Relaxed crystal structures

LiCuO2 (Cmcm), relaxed in r2SCAN+rVV10:
{"group": "Cmcm", "cell": {"a": 3.147, "b": 10.039, "c": 5.196}, "sites": [["Li", "4c", 0, 0.2199, 0.25], ["Cu", "4c", 0, 0.4963, 0.25], ["O", "8f", 0, 0.3749, -0.0075]]}

MoO3 (Cmcm), relaxed in r2SCAN+rVV10:
{"group": "Cmcm", "cell": {"a": 3.52, "b": 9.707, "c": 6.502}, "sites": [["Mo", "4c", 0, 0.0244, 0.25], ["O", "4c", 0, 0.4538, 0.25], ["O", "8f", 0, 0.1327, 0.0419]]}

LiB (P6/mmm), relaxed in r2SCAN+rVV10:
{"group": "P6/mmm", "cell": {"a": 4.111, "c": 3.097}, "sites": [["Li", "2c", "1/3", "2/3", 0], ["B", "2e", 0, 0, 0.2469]]}

KMnO2 (Cmcm), relaxed in r2SCAN+rVV10:
{"group": "Cmcm", "cell": {"a": 3.844, "b": 12.295, "c": 5.534}, "sites": [["K", "4c", 0, 0.2149, 0.25], ["Mn", "4c", 0, 0.4967, 0.25], ["O", "8f", 0, 0.3973, -0.0046]]}

KCoO2 (Cmcm), relaxed in r2SCAN+rVV10:
{"group": "Cmcm", "cell": {"a": 4.203, "b": 11.752, "c": 5.403}, "sites": [["K", "4c", 0, 0.2035, 0.25], ["Co", "4c", 0, 0.4978, 0.25], ["O", "8f", 0, 0.3968, -0.0043]]}

NaMnO2 (Cmcm), relaxed in r2SCAN+rVV10:
{"group": "Cmcm", "cell": {"a": 3.301, "b": 11.222, "c": 5.443}, "sites": [["Na", "4c", 0, 0.2214, 0.25], ["Mn", "4c", 0, 0.4961, 0.25], ["O", "8f", 0, 0.3864, -0.006]]}

KCrO2 (Cmcm), relaxed in r2SCAN+rVV10:
{"group": "Cmcm", "cell": {"a": 3.7, "b": 12.407, "c": 5.616}, "sites": [["K", "4c", 0, 0.2174, 0.25], ["Cr", "4c", 0, 0.4967, 0.25], ["O", "8f", 0, 0.3979, -0.0049]]}
